Relaxed point defects in Mg3CdO4 (Pmn21)

Each is one defect in a periodic cell, named by the atoms that it adds and removes. Nearby atoms may have rearranged, and its site needn't be the most stable one. Unless it was free, the lattice is the bulk crystal's, which may come from another functional.

One O vacancy (Cd8Mg24O31), relaxed in HSE06:
63
Lattice="6.7009 5.796 -5.2743 0 -11.5919 0 -13.4017 -11.5919 0" pbc="T T T"
Mg -6.691 -10.572 -5.271
Cd -3.337 -10.612 -5.27
Mg -0.01 -10.582 -5.262
Mg -5.013 -7.728 -5.267
Mg 1.67 -7.733 -5.269
Mg -1.676 -1.972 -5.271
Mg 1.673 -1.954 -5.273
Cd 3.359 -4.826 -5.237
Cd 3.378 0.915 -5.16
Cd -3.682 -4.662 -5.139
O -6.671 -12.534 -4.852
O -6.714 -6.755 -4.851
O 0.009 -6.721 -4.855
O -0.004 -0.936 -4.852
O -3.343 -12.706 -4.616
O -5.133 -9.587 -4.605
O -1.553 -9.564 -4.616
O 1.556 -9.592 -4.627
O -3.353 -6.873 -4.625
O 3.359 -6.932 -4.631
O -1.624 -3.829 -4.625
O 1.537 -3.805 -4.612
O 5.22 -3.808 -4.614
O 3.364 -1.188 -4.582
O 5.166 1.992 -4.575
Mg -3.344 -6.803 -2.651
Mg 3.367 -6.806 -2.661
Mg -1.689 -3.868 -2.652
Mg -8.362 -15.438 -2.64
Mg -10.047 -12.603 -2.599
Mg -3.34 -12.6 -2.638
Cd -6.698 -12.54 -2.607
Mg -8.393 -9.656 -2.596
Mg 1.693 -9.651 -2.644
Mg -5.011 -9.646 -2.632
Mg -1.688 -9.638 -2.649
Cd -6.694 -6.766 -2.614
Cd -0.013 -6.741 -2.63
Mg 1.683 -3.853 -2.643
Cd 0.006 -0.981 -2.622
Mg -4.968 -15.476 -2.472
O -10.037 -16.457 -2.234
O -10.058 -10.667 -2.211
O -3.342 -10.664 -2.198
O -3.326 -4.888 -2.124
O -6.685 -16.254 -1.976
O -8.483 -13.6 -1.971
O -4.895 -13.6 -1.98
O -6.69 -10.453 -1.976
O -0.006 -10.461 -2.004
O -8.497 -7.791 -1.967
O -4.892 -7.796 -1.969
O -1.795 -7.798 -1.968
O 1.798 -7.784 -1.997
O 0.002 -4.656 -1.975
O -1.799 -2.018 -1.979
O 1.799 -2.015 -1.962
Mg -11.694 -19.262 -0.051
Mg -0.007 -10.654 -0.055
Mg -8.383 -13.495 -0.001
Mg -6.743 -10.579 -0.002
Mg -1.651 -7.751 0
Mg -1.674 -1.978 -0.007
